Relaxed structures from a DFT study of gaseous MoCl5(SH); name: pentachloro(sulfanyl)molybdenum

They can include metastable forms and fragments. An ion may have rearranged or come apart. Learned potentials proposed many of the starting structures.

The neutral form of MoCl5(SH) (5 Cl, 1 H, 1 Mo and 1 S atoms, singlet), relaxed in ωB97X-D3(BJ):
8
pbc="F F F"
Mo 0.239 0.302 -0.082
Cl -0.858 0.983 -1.937
Cl 1.744 -1.098 -1.095
Cl 1.743 1.942 -0.642
Cl -1.661 0.904 1.02
Cl 1.218 0.41 1.953
S -0.634 -1.83 0.069
H -1.79 -1.613 0.715

The cation of MoCl5(SH) (5 Cl, 1 H, 1 Mo and 1 S atoms, charge +1, doublet), relaxed in ωB97X-D3(BJ):
8
pbc="F F F"
Mo 0.793 0.513 -0.076
Cl -2.356 -1.049 -1.192
Cl 1.234 -0.546 -1.926
Cl 2.36 2.042 -0.207
Cl -0.906 1.851 0.171
Cl 1.441 -0.413 1.807
S -0.952 -1.421 0.17
H -1.615 -0.979 1.253

The anion of MoCl5(SH) (5 Cl, 1 H, 1 Mo and 1 S atoms, charge -1, doublet), relaxed in ωB97X-D3(BJ):
8
pbc="F F F"
Mo 0.256 0.184 -0.105
Cl -0.74 0.648 -2.139
Cl 1.912 -1.055 -1.161
Cl 1.419 2.239 -0.411
Cl -1.533 1.222 0.987
Cl 1.381 0.053 1.909
S -0.798 -1.858 0.141
H -1.898 -1.432 0.778

The neutral form of MoCl4(SH) (4 Cl, 1 H, 1 Mo and 1 S atoms, doublet), relaxed in ωB97X-D3(BJ):
7
pbc="F F F"
Mo 0.28 -0.268 0.247
Cl 1.002 -2.062 -0.844
Cl -1.03 -1.557 1.608
Cl 1.209 0.73 1.999
Cl 1.404 1.115 -1.195
S -1.669 0.583 -0.457
H -1.196 1.459 -1.358

The cation of MoCl4(SH) (4 Cl, 1 H, 1 Mo and 1 S atoms, charge +1, singlet), relaxed in ωB97X-D3(BJ):
7
pbc="F F F"
Mo -0.36 -0.44 0.979
Cl -0.558 -1.852 -0.651
Cl -1.239 -1.277 2.77
Cl 1.672 0.184 1.399
Cl 1.143 1.191 -1.903
S -1.44 1.205 0.523
H 0.781 0.99 -3.115

The anion of MoCl4(SH) (4 Cl, 1 H, 1 Mo and 1 S atoms, charge -1, triplet), relaxed in ωB97X-D3(BJ):
7
pbc="F F F"
Mo 0.015 0.405 -0.141
Cl 2.071 1.388 -0.125
Cl -1.641 1.014 -1.584
Cl -0.788 1.923 1.504
Cl 0.79 -1.242 -1.693
S -0.422 -1.223 1.392
H -0.025 -2.267 0.647
